Relaxed point defects in K3InSb2 (P21/c)

Each is one defect in a periodic cell, named by the atoms that it adds and removes. Nearby atoms may have rearranged, and its site needn't be the most stable one. Unless it was free, the lattice is the bulk crystal's, which may come from another functional.

Sb in place of one K atom (In16K47Sb33, charge -4), relaxed in r2SCAN+rVV10:
96
Lattice="10.9841 -8.4984 0.0849 10.9841 8.4984 0.0849 -0.6307 0 17.8353" pbc="T T T"
Sb 17.672 -2.566 0.508
Sb 6.774 -2.561 0.572
In 6.868 3.013 0.748
K 12.32 1.455 0.785
Sb 12.746 -2.015 0.936
In 17.862 3.027 0.884
Sb 12.748 6.403 0.918
K 12.295 -7.173 0.961
K 10.09 4.147 1.856
K 4.641 -0.224 2.014
K 15.624 -0.123 2.015
K 10.088 -4.324 2.081
K 9.174 0.027 2.446
K 20.023 -0.07 2.509
K 14.485 -4.362 2.83
K 14.625 4.119 2.77
Sb 6.872 2.258 3.616
Sb 17.848 2.247 3.701
K 17.691 -2.849 3.83
In 12.429 -1.152 3.848
K 6.904 -2.853 3.894
In 12.383 7.102 3.866
Sb 11.862 1.847 4.074
Sb 11.674 -7.015 4.18
Sb 9.858 5.843 4.76
Sb 10.08 -2.384 4.917
In 9.354 2.949 5.147
K 3.833 1.421 5.241
In 9.306 -5.476 5.307
Sb 3.893 -1.972 5.283
K 14.937 1.472 5.399
Sb 14.798 -1.929 5.481
K 7.185 -0.021 6.308
K 18.257 -0.127 6.379
K 12.498 4.44 6.643
K 12.561 -4.362 6.674
K 6.188 4.181 7.013
Sb 11.203 -7.948 7.146
K 5.98 -4.427 7.107
K 11.658 0.065 7.116
In 3.768 -0.965 8.049
K 9.439 6.039 8.033
Sb 9.089 2.372 8.118
Sb 8.814 -6.275 8.23
K 9.389 -2.828 8.161
In 14.759 -1.191 8.373
Sb 4.171 1.872 8.512
Sb 14.808 1.732 8.745
Sb 6.375 -1.703 9.312
Sb 17.347 -1.741 9.484
Sb 12.36 6.791 9.536
In 6.688 1.222 9.646
K 12.048 -5.932 9.781
Sb 12.39 -2.369 9.864
In 17.45 1.197 9.888
K 11.953 3.223 9.895
K 9.821 -0.014 10.893
K 15.219 4.525 10.921
K 15.308 -4.119 10.986
K 20.621 0.058 11.017
K 8.771 4.277 11.319
K 8.73 -4.394 11.37
K 3.39 0.098 11.558
K 14.048 0.08 11.772
Sb 6.593 1.899 12.537
In 12.068 5.614 12.619
K 6.445 -1.498 12.674
In 11.983 -3.084 12.764
K 17.348 -1.452 12.817
Sb 17.434 1.921 12.834
Sb 11.367 -6.051 13.092
Sb 11.286 2.404 13.092
Sb 9.517 -1.907 13.891
Sb 9.529 6.791 13.888
In 8.96 1.127 14.146
K 14.454 2.925 14.148
In 8.896 -7.261 14.234
K 3.583 2.663 14.152
Sb 14.418 -2.425 14.371
Sb 3.503 -2.206 14.378
K 6.871 4.315 15.17
K 6.754 -4.191 15.31
K 12.194 -0.096 15.5
K 1.191 -0.041 15.522
K 11.317 4.325 15.924
K 5.741 0.071 16.034
K 16.687 0.122 16.045
K 11.275 -4.291 16.051
Sb 8.613 1.968 17.048
Sb 8.66 -6.532 17.152
In 14.444 -3.124 17.244
In 3.548 -3.042 17.174
K 9.076 -1.49 17.164
K 9.06 7.01 17.168
Sb 3.616 2.458 17.51
Sb 14.665 2.524 17.478

Sb in place of one K atom (In16K47Sb33, charge +1, atomic moments summing to 0.5 μB), loosely relaxed in r2SCAN+rVV10:
96
Lattice="10.9841 -8.4984 0.0849 10.9841 8.4984 0.0849 -0.6307 0 17.8353" pbc="T T T"
Sb 6.671 -2.475 0.487
Sb 17.714 -2.5 0.522
In 6.908 3.082 0.735
K 12.31 -7.012 0.822
In 17.875 3.119 0.816
K 12.29 1.398 0.859
Sb 12.695 6.5 0.892
Sb 12.719 -2.076 0.987
K 10.064 4.195 1.946
K 10.067 -4.29 1.988
K 15.609 -0.167 2.031
K 4.604 -0.039 2.055
K 9.131 0.007 2.418
K 20.017 -0.038 2.439
K 14.544 4.188 2.773
K 14.571 -4.519 2.923
Sb 6.929 2.311 3.591
Sb 17.928 2.353 3.7
In 12.227 7.1 3.716
K 6.755 -2.729 3.823
K 17.732 -2.809 3.856
In 12.396 -1.332 3.853
Sb 11.725 -6.891 4.104
Sb 11.787 1.72 4.138
Sb 9.944 -2.532 4.949
Sb 9.91 5.928 4.949
In 9.315 2.889 5.176
In 9.295 -5.497 5.294
K 14.95 1.406 5.259
Sb 3.679 -1.67 5.414
Sb 3.425 1.203 5.425
Sb 14.773 -1.947 5.478
K 6.986 -0.01 6.25
K 18.144 -0.094 6.363
K 12.579 -4.276 6.632
K 12.569 4.272 6.648
K 5.984 4.018 6.895
K 0.529 -0.107 7.035
K 6.098 -4.377 7.071
K 11.603 -0.049 7.091
Sb 8.953 2.215 8.097
Sb 8.963 -6.222 8.15
K 9.385 -2.735 8.226
K 9.335 5.644 8.206
In 14.777 -1.148 8.325
Sb 3.927 1.64 8.342
In 3.737 -1.291 8.44
Sb 14.97 1.782 8.6
Sb 6.38 -1.745 9.384
Sb 17.363 -1.736 9.413
In 6.612 1.163 9.617
In 17.54 1.17 9.733
K 11.977 -5.682 9.757
K 11.966 2.776 9.773
Sb 12.42 -2.241 9.852
Sb 12.342 6.241 9.918
K 15.316 -4.123 10.86
K 9.774 0.052 10.896
K 20.704 0.071 10.972
K 15.301 4.363 11.017
K 8.806 -4.225 11.348
K 8.798 4.259 11.336
K 3.177 0.131 11.678
K 14.221 0.109 11.706
Sb 6.542 1.96 12.455
Sb 17.572 1.949 12.599
K 6.43 -1.417 12.72
In 12.069 -2.906 12.778
K 17.404 -1.45 12.77
In 12.029 5.53 12.825
Sb 11.441 -5.936 13.038
Sb 11.419 2.539 13.056
Sb 9.599 6.804 13.834
Sb 9.607 -1.699 13.857
In 8.998 -7.167 14.13
In 8.974 1.307 14.133
K 3.621 2.854 14.134
K 14.592 2.773 14.233
Sb 3.465 -2.314 14.309
Sb 14.453 -2.27 14.417
K 6.827 -4.126 15.196
K 6.816 4.357 15.192
K 1.26 0.018 15.473
K 12.215 0.005 15.59
K 11.305 -4.184 16.018
K 5.716 0.145 15.977
K 16.72 0.154 16.041
K 11.261 4.282 16.032
Sb 8.643 -6.453 17.047
Sb 8.636 1.991 17.025
K 9.056 -1.475 17.146
K 9.055 7.08 17.087
In 3.496 -3.083 17.159
In 14.479 -3.086 17.299
Sb 3.688 2.517 17.458
Sb 14.648 2.516 17.578

Sb in place of one K atom (In16K47Sb33, charge -1, atomic moments summing to 0.5 μB), loosely relaxed in r2SCAN+rVV10:
96
Lattice="10.9841 -8.4984 0.0849 10.9841 8.4984 0.0849 -0.6307 0 17.8353" pbc="T T T"
Sb 6.666 -2.477 0.486
Sb 17.738 -2.492 0.511
K 12.327 -7.084 0.805
In 6.925 3.078 0.756
In 17.871 3.122 0.83
Sb 12.759 6.46 0.819
K 12.316 1.437 0.89
Sb 12.744 -2.052 0.988
K 10.049 -4.252 1.98
K 15.632 -0.146 2.041
K 10.086 4.203 1.966
K 4.564 -0.032 2.113
K 9.148 0.039 2.441
K 19.953 -0.023 2.456
K 14.582 4.236 2.761
K 14.524 -4.566 2.958
Sb 6.904 2.285 3.579
Sb 17.885 2.402 3.722
In 12.167 7.136 3.663
K 17.688 -2.843 3.839
K 6.726 -2.655 3.855
In 12.385 -1.283 3.86
Sb 11.583 -6.785 3.999
Sb 11.777 1.754 4.158
Sb 9.919 -2.487 4.946
Sb 9.83 5.896 4.951
In 9.264 2.914 5.218
In 9.275 -5.453 5.309
K 14.931 1.453 5.294
Sb 3.626 -1.648 5.393
Sb 3.125 1.269 5.352
Sb 14.771 -1.906 5.468
K 6.792 0.091 6.307
K 18.136 -0.095 6.369
K 12.577 -4.267 6.62
K 12.532 4.317 6.628
K 5.984 4.024 6.865
K 0.45 -0.107 6.977
K 6.045 -4.341 7.086
K 11.587 -0.034 7.095
Sb 8.948 2.162 8.135
Sb 8.923 -6.194 8.178
K 9.359 -2.687 8.21
K 9.323 5.584 8.209
In 14.774 -1.16 8.327
In 3.77 -1.197 8.358
Sb 4.014 1.715 8.375
Sb 14.966 1.762 8.629
Sb 6.386 -1.762 9.426
Sb 17.363 -1.747 9.426
K 12.005 -5.74 9.73
In 6.563 1.158 9.701
In 17.547 1.163 9.749
Sb 12.415 -2.27 9.849
K 11.963 2.788 9.758
Sb 12.355 6.246 9.875
K 15.332 -4.172 10.858
K 9.76 0.039 10.914
K 20.726 0.041 10.965
K 15.301 4.378 10.998
K 8.827 -4.233 11.343
K 8.821 4.216 11.34
K 3.26 0.112 11.608
K 14.216 0.091 11.698
Sb 6.609 1.929 12.546
Sb 17.601 1.931 12.616
K 6.497 -1.45 12.747
In 12.093 -2.951 12.775
K 17.434 -1.474 12.772
In 12.055 5.523 12.765
Sb 11.475 -5.975 13.033
Sb 11.457 2.512 13.044
Sb 9.621 6.784 13.837
Sb 9.662 -1.73 13.887
In 9.029 -7.195 14.139
K 3.647 2.825 14.131
Sb 3.514 -2.34 14.217
In 9.013 1.295 14.17
K 14.618 2.754 14.214
Sb 14.48 -2.299 14.408
K 6.832 -4.138 15.211
K 6.846 4.331 15.215
K 1.313 -0.041 15.445
K 12.262 -0.014 15.617
K 11.345 -4.218 16.028
K 5.747 0.148 15.99
K 16.768 0.141 16.024
K 11.278 4.261 16.005
Sb 8.662 -6.457 17.055
In 3.496 -3.097 17.093
Sb 8.663 1.988 17.071
K 9.103 7.078 17.104
K 9.073 -1.473 17.165
In 14.499 -3.089 17.309
Sb 3.7 2.514 17.463
Sb 14.676 2.486 17.548

K in place of one Sb atom (In16K49Sb31, charge +2), relaxed in r2SCAN+rVV10:
96
Lattice="10.9841 -8.4984 0.0849 10.9841 8.4984 0.0849 -0.6307 0 17.8353" pbc="T T T"
Sb 6.669 -2.598 0.384
Sb 17.679 -2.54 0.569
In 6.941 3.026 0.708
In 17.738 2.988 0.701
K 12.245 -7.121 0.935
K 12.229 1.188 0.879
Sb 12.737 6.46 0.894
Sb 12.632 -2.328 1.123
K 9.519 -4.072 1.765
K 4.662 -0.221 1.91
K 15.581 -0.194 2.02
K 10.148 4.14 1.974
K 9.103 -0.018 2.44
K 20.163 -0.125 2.484
K 15.289 -4.075 2.649
K 14.4 4.092 2.788
Sb 17.949 2.222 3.639
Sb 6.946 2.294 3.611
K 12.253 -4.795 3.746
In 1.483 -1.151 3.687
K 6.655 -2.837 3.759
In 12.377 -1.244 3.894
K 17.916 -2.748 3.991
Sb 11.774 1.668 4.161
Sb 10.09 5.938 4.902
Sb 9.911 -2.567 4.976
K 3.92 1.391 5.113
In 9.326 2.933 5.247
K 14.976 1.34 5.296
In 8.986 -5.344 5.37
Sb 3.818 -1.975 5.391
Sb 14.693 -2.101 5.499
K 7.08 -0.148 6.298
K 18.177 -0.08 6.412
K 12.614 4.224 6.659
K 0.616 -0.034 6.904
K 6.061 4.044 7.037
K 5.892 -4.32 7.178
K 12.537 -4.131 7.161
K 11.667 -0.016 7.181
Sb 8.935 -6.126 8.124
Sb 8.949 2.148 8.109
K 9.401 5.595 8.146
In 3.751 -1.175 8.243
K 9.327 -2.606 8.289
In 14.795 -1.234 8.408
Sb 3.906 1.746 8.479
Sb 14.944 1.671 8.635
Sb 17.423 -1.784 9.414
Sb 6.311 -1.705 9.43
In 6.515 1.187 9.649
In 17.502 1.106 9.774
K 11.964 2.827 9.772
Sb 12.35 6.289 9.843
K 11.939 -5.783 9.922
Sb 12.383 -2.217 9.985
K 9.73 0.086 10.912
K 15.305 -4.124 10.974
K 20.691 0.005 10.961
K 15.252 4.4 10.998
K 8.797 4.262 11.304
K 8.779 -4.221 11.37
K 3.248 0.085 11.613
K 14.156 0.146 11.78
Sb 6.557 1.99 12.515
Sb 17.556 1.914 12.591
K 6.432 -1.394 12.741
K 17.39 -1.493 12.77
In 12.038 5.576 12.769
In 12.016 -2.974 12.852
Sb 11.419 2.56 13.044
Sb 11.385 -5.977 13.14
Sb 9.581 6.768 13.843
Sb 9.594 -1.696 13.863
In 8.974 1.339 14.112
In 8.965 -7.256 14.15
K 3.584 2.763 14.172
K 14.605 2.789 14.222
Sb 3.478 -2.337 14.28
Sb 14.435 -2.325 14.414
K 6.884 -4.154 15.133
K 6.838 4.362 15.189
K 1.248 -0.057 15.488
K 12.215 0.01 15.529
K 5.704 0.126 15.955
K 16.687 0.085 16.037
K 11.274 4.252 16.023
K 11.22 -4.245 16.083
Sb 8.645 1.996 17.038
Sb 8.578 -6.554 17.082
In 3.423 -3.118 17.129
K 9.045 -1.425 17.107
K 9.048 6.97 17.11
In 14.47 -3.121 17.214
Sb 3.63 2.478 17.547
Sb 14.511 2.43 17.553

K in place of one Sb atom (In16K49Sb31, charge +4), relaxed in r2SCAN+rVV10:
96
Lattice="10.9841 -8.4984 0.0849 10.9841 8.4984 0.0849 -0.6307 0 17.8353" pbc="T T T"
Sb 6.79 -2.53 0.365
Sb 17.58 -2.591 0.562
In 6.841 3.009 0.67
In 17.944 3.089 0.702
K 12.301 1.518 0.802
Sb 12.78 6.377 0.944
Sb 12.657 -2.011 0.961
K 12.201 -7.106 1.095
K 4.702 -0.213 1.847
K 9.86 -3.998 1.895
K 19.563 -0.252 2.015
K 15.555 -0.156 1.983
K 9.998 4.116 2.017
K 9.18 0.055 2.259
K 14.889 -4.058 2.684
K 14.861 4.047 2.709
Sb 6.903 2.225 3.579
K 6.73 -2.543 3.716
Sb 18.14 2.395 3.664
In 12.487 -1.224 3.81
In 12.551 6.494 3.752
K 17.848 -2.879 3.992
Sb 11.815 1.728 4.114
K 10.281 -7.598 4.666
Sb 10.032 6.064 4.866
Sb 9.936 -2.224 4.971
K 3.852 1.594 5.064
K 15.019 1.469 5.238
In 9.268 2.568 5.248
Sb 3.782 -1.85 5.404
In 8.859 -4.772 5.483
Sb 14.798 -1.953 5.488
K 6.947 -0.111 6.366
K 17.96 0.003 6.445
K 12.565 4.188 6.696
K 12.48 -4.006 6.856
K 11.78 0.039 7.141
K 6.038 4.045 7.096
K 5.861 -4.267 7.227
K 0.874 -0.194 7.28
Sb 9.08 -6.133 7.965
Sb 8.972 2.144 8.106
K 9.418 5.594 8.12
K 9.413 -2.516 8.315
In 3.804 -1.244 8.43
In 14.842 -1.193 8.406
Sb 3.922 1.666 8.461
Sb 15.016 1.712 8.617
Sb 17.473 -1.762 9.418
Sb 6.385 -1.728 9.474
In 6.52 1.174 9.693
K 12.003 -5.591 9.829
In 17.522 1.111 9.824
K 12.014 2.718 9.811
Sb 12.458 -2.151 9.915
Sb 12.4 6.17 9.92
K 20.751 0.048 10.93
K 9.765 0.087 10.908
K 15.32 -4.116 10.965
K 15.313 4.373 11.059
K 8.803 -4.224 11.324
K 8.843 4.275 11.315
K 3.154 0.145 11.688
K 14.208 0.144 11.786
Sb 6.573 2.005 12.503
Sb 17.602 1.929 12.606
In 12.063 -2.942 12.802
K 17.432 -1.484 12.762
K 6.437 -1.382 12.788
In 12.056 5.533 12.828
Sb 11.431 -5.947 13.051
Sb 11.443 2.551 13.074
Sb 9.63 -1.699 13.809
Sb 9.623 6.801 13.818
In 9.041 -7.235 14.107
In 8.989 1.339 14.102
K 3.598 2.772 14.189
K 14.637 2.819 14.202
Sb 3.474 -2.283 14.311
Sb 14.467 -2.328 14.389
K 6.986 -4.151 15.123
K 6.801 4.403 15.138
K 1.229 0.025 15.524
K 12.261 -0.009 15.542
K 11.233 -4.241 16.038
K 16.75 0.08 15.984
K 5.702 0.176 15.951
K 11.34 4.258 16.016
K 9.084 -1.313 17.023
Sb 8.615 2.113 16.994
Sb 8.683 -6.605 17.071
In 3.581 -3.13 17.089
K 9.073 6.779 17.07
In 14.399 -3.103 17.194
Sb 14.713 2.47 17.517
Sb 3.518 2.479 17.566

K in place of one Sb atom (In16K49Sb31, charge +3, atomic moments summing to 0.4 μB), relaxed in r2SCAN+rVV10:
96
Lattice="10.9841 -8.4984 0.0849 10.9841 8.4984 0.0849 -0.6307 0 17.8353" pbc="T T T"
Sb 6.783 -2.529 0.353
Sb 17.603 -2.573 0.553
In 6.836 3.02 0.701
In 17.932 3.091 0.712
K 12.299 1.499 0.802
Sb 12.778 6.377 0.929
Sb 12.671 -2.02 0.965
K 12.225 -7.119 1.192
K 4.689 -0.203 1.838
K 9.894 -4.045 1.909
K 15.565 -0.154 1.999
K 19.63 -0.247 2.011
K 10.044 4.143 1.964
K 9.163 0.078 2.308
K 14.843 -4.118 2.713
K 14.707 4.067 2.741
Sb 6.887 2.253 3.59
K 6.73 -2.594 3.689
Sb 18.12 2.371 3.662
In 12.472 -1.189 3.806
In 12.554 6.821 3.776
K 17.824 -2.856 3.966
Sb 11.797 1.738 4.106
K 10.126 -7.707 4.767
Sb 10.029 5.934 4.887
Sb 9.93 -2.238 4.96
K 3.806 1.422 5.036
In 9.29 2.806 5.231
K 15.001 1.537 5.251
Sb 3.849 -2.012 5.436
In 8.865 -4.795 5.466
Sb 14.784 -1.909 5.479
K 7.025 -0.087 6.331
K 17.896 -0.016 6.466
K 12.562 4.185 6.698
K 12.51 -4.054 6.796
K 11.731 0.059 7.129
K 6.022 4.05 7.053
K 0.93 -0.204 7.226
K 5.895 -4.296 7.25
Sb 9.055 -6.165 7.973
Sb 8.969 2.197 8.111
K 9.41 5.648 8.162
K 9.421 -2.561 8.293
In 3.855 -1.251 8.369
In 14.812 -1.187 8.401
Sb 3.938 1.668 8.448
Sb 14.997 1.712 8.635
Sb 17.436 -1.766 9.436
Sb 6.42 -1.718 9.469
In 6.544 1.191 9.67
K 12.004 -5.621 9.806
In 17.511 1.11 9.832
K 11.999 2.75 9.809
Sb 12.443 -2.177 9.902
Sb 12.423 6.196 9.91
K 15.317 -4.13 10.949
K 9.757 0.084 10.9
K 20.761 0.055 10.927
K 15.322 4.385 11.05
K 8.809 -4.22 11.326
K 8.841 4.268 11.318
K 3.192 0.13 11.657
K 14.191 0.133 11.783
Sb 6.579 1.997 12.503
Sb 17.605 1.932 12.614
In 12.064 -2.945 12.803
K 17.434 -1.484 12.774
K 6.445 -1.384 12.786
In 12.072 5.543 12.812
Sb 11.437 -5.95 13.041
Sb 11.448 2.545 13.072
Sb 9.636 -1.7 13.824
Sb 9.632 6.802 13.804
In 9.05 -7.229 14.114
In 8.994 1.336 14.11
K 3.603 2.773 14.162
K 14.637 2.812 14.21
Sb 3.482 -2.293 14.314
Sb 14.469 -2.325 14.39
K 6.97 -4.145 15.125
K 6.8 4.384 15.15
K 1.247 0.025 15.554
K 12.264 -0.009 15.552
K 5.712 0.174 15.945
K 11.27 -4.258 16.041
K 16.753 0.088 15.989
K 11.335 4.26 16.006
Sb 8.617 2.096 17.001
Sb 8.697 -6.585 17.069
In 3.552 -3.131 17.113
K 9.089 -1.331 17.051
K 9.095 6.815 17.051
In 14.417 -3.1 17.205
Sb 3.533 2.485 17.533
Sb 14.711 2.46 17.531

K in place of one Sb atom (In16K49Sb31, charge +1, atomic moments summing to 0.4 μB), relaxed in r2SCAN+rVV10:
96
Lattice="10.9841 -8.4984 0.0849 10.9841 8.4984 0.0849 -0.6307 0 17.8353" pbc="T T T"
Sb 6.667 -2.628 0.439
Sb 17.679 -2.529 0.528
In 6.906 3.04 0.683
In 17.739 2.931 0.809
K 12.231 1.29 0.877
Sb 12.753 6.423 0.892
K 12.211 -7.121 1.121
Sb 12.65 -2.213 1.093
K 9.549 -4.108 1.841
K 4.699 -0.233 1.925
K 15.592 -0.147 2.011
K 10.082 4.176 1.961
K 9.095 0.031 2.461
K 15.312 -3.989 2.623
K 20.144 -0.032 2.569
K 14.582 4.059 2.758
Sb 6.915 2.36 3.609
Sb 17.868 2.231 3.692
K 12.371 -4.523 3.769
K 6.755 -2.88 3.823
In 12.52 7.001 3.759
In 12.294 -1.117 3.926
K 17.907 -2.655 3.98
Sb 11.787 1.812 4.151
Sb 9.917 -2.451 4.95
Sb 10.074 5.938 4.913
K 3.867 1.422 5.102
In 9.494 -5.761 5.188
In 9.311 2.942 5.249
K 14.922 1.356 5.306
Sb 3.861 -1.962 5.392
Sb 14.669 -2.052 5.495
K 7.137 -0.12 6.257
K 18.043 -0.056 6.444
K 12.634 4.247 6.701
K 0.598 0.017 6.828
K 6.01 4.087 7.044
K 6.071 -4.446 7.056
K 12.473 -4.125 7.127
K 11.581 -0.002 7.156
Sb 8.937 -6.28 8.147
Sb 8.918 2.243 8.125
K 9.307 -2.796 8.218
K 9.37 5.716 8.161
In 3.742 -1.176 8.253
In 14.76 -1.208 8.394
Sb 3.887 1.741 8.469
Sb 14.956 1.694 8.632
Sb 6.33 -1.723 9.352
Sb 17.36 -1.78 9.458
In 6.503 1.177 9.611
In 17.554 1.145 9.785
K 11.955 2.796 9.772
Sb 12.354 6.27 9.843
K 11.913 -5.804 9.912
Sb 12.338 -2.224 9.97
K 9.687 0.037 10.893
K 15.282 4.381 10.935
K 15.255 -4.136 10.975
K 20.697 0.004 10.983
K 8.766 4.25 11.293
K 8.77 -4.289 11.362
K 3.23 0.094 11.613
K 14.192 0.113 11.747
Sb 6.535 1.946 12.497
K 6.421 -1.452 12.694
Sb 17.536 1.9 12.65
In 11.998 -2.978 12.847
K 17.398 -1.489 12.784
In 12.024 5.562 12.765
Sb 11.385 2.537 13.036
Sb 11.398 -5.98 13.154
Sb 9.57 -1.72 13.878
Sb 9.589 6.762 13.871
In 8.952 1.3 14.102
In 8.964 -7.242 14.175
K 3.594 2.748 14.208
K 14.565 2.813 14.154
Sb 3.458 -2.308 14.275
Sb 14.432 -2.342 14.392
K 6.85 -4.192 15.199
K 6.863 4.368 15.152
K 1.235 -0.03 15.539
K 12.215 -0.014 15.545
K 5.688 0.098 15.977
K 16.698 0.111 16.005
K 11.273 4.241 16.015
K 11.231 -4.26 16.113
Sb 8.614 1.99 17.029
Sb 8.599 -6.553 17.115
In 3.467 -3.144 17.105
K 9.033 -1.442 17.137
K 9.057 7.004 17.15
In 14.44 -3.086 17.208
Sb 14.538 2.432 17.481
Sb 3.569 2.486 17.586

K in place of one In atom (In15K49Sb32, charge -2), relaxed in r2SCAN+rVV10:
96
Lattice="10.9841 -8.4984 0.0849 10.9841 8.4984 0.0849 -0.6307 0 17.8353" pbc="T T T"
Sb 6.651 -2.53 0.486
Sb 17.787 -2.513 0.738
K 12.336 -6.978 0.806
In 6.942 3.083 0.818
In 17.888 3.062 0.815
Sb 12.742 -2.059 0.944
K 12.295 1.393 0.86
Sb 12.719 6.526 0.949
K 4.639 -0.122 1.943
K 10.079 -4.324 1.961
K 10.078 4.257 1.993
K 15.65 -0.168 2.063
K 9.104 0.027 2.45
K 20.113 -0.02 2.507
K 14.64 -4.333 2.772
K 14.544 4.174 2.784
Sb 6.9 2.278 3.683
Sb 17.922 2.318 3.696
K 6.759 -2.8 3.795
In 12.377 -1.316 3.791
In 12.392 7.185 3.866
K 17.821 -2.846 4.026
Sb 11.769 -6.801 4.111
Sb 11.733 1.749 4.106
Sb 9.923 -2.544 4.892
Sb 9.987 5.969 4.999
In 9.341 -5.559 5.222
K 3.921 1.416 5.222
K 14.917 1.518 5.215
Sb 14.838 -1.867 5.311
In 9.315 2.948 5.253
Sb 3.801 -1.963 5.408
K 7.137 -0.111 6.305
K 18.14 -0.052 6.34
K 12.618 -4.174 6.569
K 12.588 4.228 6.724
K 6.143 -4.366 7.004
K 0.669 -0.02 7.049
K 11.518 -0.009 6.997
K 5.993 4.091 7.071
Sb 9.011 -6.252 8.142
In 14.781 -1.084 8.137
K 9.435 -2.8 8.2
Sb 8.92 2.25 8.154
K 9.38 5.695 8.245
In 3.792 -1.22 8.305
Sb 15.046 1.82 8.538
Sb 3.898 1.694 8.569
Sb 6.42 -1.744 9.348
Sb 17.354 -1.699 9.36
Sb 12.525 -2.108 9.526
In 6.504 1.181 9.682
In 17.589 1.186 9.72
K 11.951 -5.563 9.841
K 12.009 2.616 9.817
Sb 12.408 6.139 9.882
K 15.279 -4.041 10.848
K 9.687 0.006 10.904
K 20.735 -0.053 10.986
K 15.332 4.355 10.978
K 8.785 4.2 11.317
K 8.726 -4.255 11.465
K 14.389 0.004 11.6
K 3.001 0.126 11.697
Sb 6.426 2.09 12.498
K 6.189 -1.285 12.64
Sb 17.543 1.868 12.595
K 11.953 -2.787 12.706
K 17.428 -1.54 12.738
In 11.993 5.428 12.802
Sb 11.32 -6.195 13.099
Sb 11.325 2.468 13.09
Sb 9.523 6.595 13.886
Sb 9.189 -1.512 14.004
K 3.497 2.95 14.149
In 19.954 1.123 14.204
In 8.789 1.335 14.18
K 14.551 2.606 14.23
Sb 3.426 -2.439 14.305
Sb 14.658 -2.146 14.593
K 6.804 -4.117 15.158
K 6.767 4.385 15.302
K 1.223 -0.103 15.455
K 12.141 -0.048 15.574
K 11.241 -4.122 15.913
K 5.79 0.089 15.933
K 16.784 0.116 16.14
K 11.273 4.234 16.055
Sb 8.648 -6.456 17.025
Sb 8.632 2.042 17.124
K 9.069 7.062 17.141
In 3.464 -3.123 17.175
In 14.61 -3.027 17.283
K 9.017 -1.435 17.265
Sb 3.76 2.53 17.469
Sb 14.64 2.485 17.594

K in place of one In atom (In15K49Sb32, charge -1, atomic moments summing to 0.4 μB), relaxed in r2SCAN+rVV10:
96
Lattice="10.9841 -8.4984 0.0849 10.9841 8.4984 0.0849 -0.6307 0 17.8353" pbc="T T T"
Sb 6.651 -2.53 0.481
Sb 17.785 -2.521 0.724
K 12.341 -6.974 0.819
In 6.94 3.073 0.823
In 17.886 3.061 0.822
Sb 12.741 -2.056 0.942
K 12.303 1.403 0.864
Sb 12.723 6.527 0.952
K 10.083 -4.323 1.964
K 4.644 -0.12 1.95
K 10.081 4.253 1.993
K 15.652 -0.166 2.069
K 9.111 0.03 2.459
K 20.122 -0.026 2.512
K 14.636 -4.337 2.779
K 14.548 4.17 2.786
Sb 6.9 2.28 3.68
Sb 17.926 2.313 3.689
K 6.762 -2.802 3.795
In 12.379 -1.316 3.797
In 12.394 7.181 3.873
K 17.821 -2.843 4.013
Sb 11.767 -6.806 4.115
Sb 11.736 1.745 4.108
Sb 9.929 -2.546 4.888
Sb 9.987 5.962 4.99
In 9.342 -5.56 5.218
K 3.923 1.416 5.226
K 14.92 1.519 5.22
In 9.316 2.944 5.249
Sb 14.84 -1.868 5.312
Sb 3.803 -1.966 5.412
K 7.138 -0.113 6.3
K 18.146 -0.058 6.337
K 12.616 -4.176 6.563
K 12.584 4.225 6.718
K 6.14 -4.367 7.005
K 0.667 -0.021 7.048
K 11.514 -0.01 6.999
K 5.993 4.094 7.065
Sb 9.007 -6.246 8.142
In 14.782 -1.095 8.134
K 9.432 -2.791 8.191
Sb 8.917 2.25 8.151
K 9.374 5.697 8.233
In 3.794 -1.223 8.299
Sb 3.895 1.693 8.575
Sb 15.04 1.812 8.55
Sb 6.417 -1.738 9.353
Sb 17.352 -1.695 9.368
Sb 12.524 -2.107 9.533
In 6.506 1.189 9.673
In 17.591 1.19 9.705
K 11.944 -5.568 9.828
K 12.001 2.607 9.815
Sb 12.4 6.145 9.885
K 15.282 -4.042 10.835
K 9.676 0.008 10.905
K 20.72 -0.047 10.973
K 15.326 4.357 10.975
K 8.788 4.2 11.297
K 8.702 -4.248 11.441
K 14.396 -0.001 11.594
K 3.028 0.117 11.689
Sb 6.437 2.087 12.497
K 6.195 -1.292 12.647
Sb 17.539 1.853 12.593
K 11.951 -2.78 12.707
K 17.436 -1.569 12.742
In 12.008 5.447 12.791
Sb 11.32 -6.217 13.104
Sb 11.311 2.473 13.096
Sb 9.564 6.635 13.875
Sb 9.194 -1.518 14.009
K 3.514 2.93 14.145
In 19.921 1.178 14.221
In 8.787 1.341 14.179
K 14.546 2.605 14.226
Sb 3.422 -2.44 14.31
Sb 14.648 -2.156 14.6
K 6.785 -4.113 15.171
K 6.754 4.382 15.304
K 1.236 -0.099 15.489
K 12.127 -0.042 15.581
K 11.237 -4.122 15.927
K 5.794 0.089 15.93
K 16.781 0.112 16.14
K 11.284 4.242 16.056
Sb 8.645 -6.466 17.032
Sb 8.635 2.055 17.111
K 9.075 7.046 17.143
In 3.458 -3.111 17.184
In 14.595 -3.018 17.302
K 9.017 -1.431 17.27
Sb 3.76 2.537 17.462
Sb 14.649 2.489 17.584
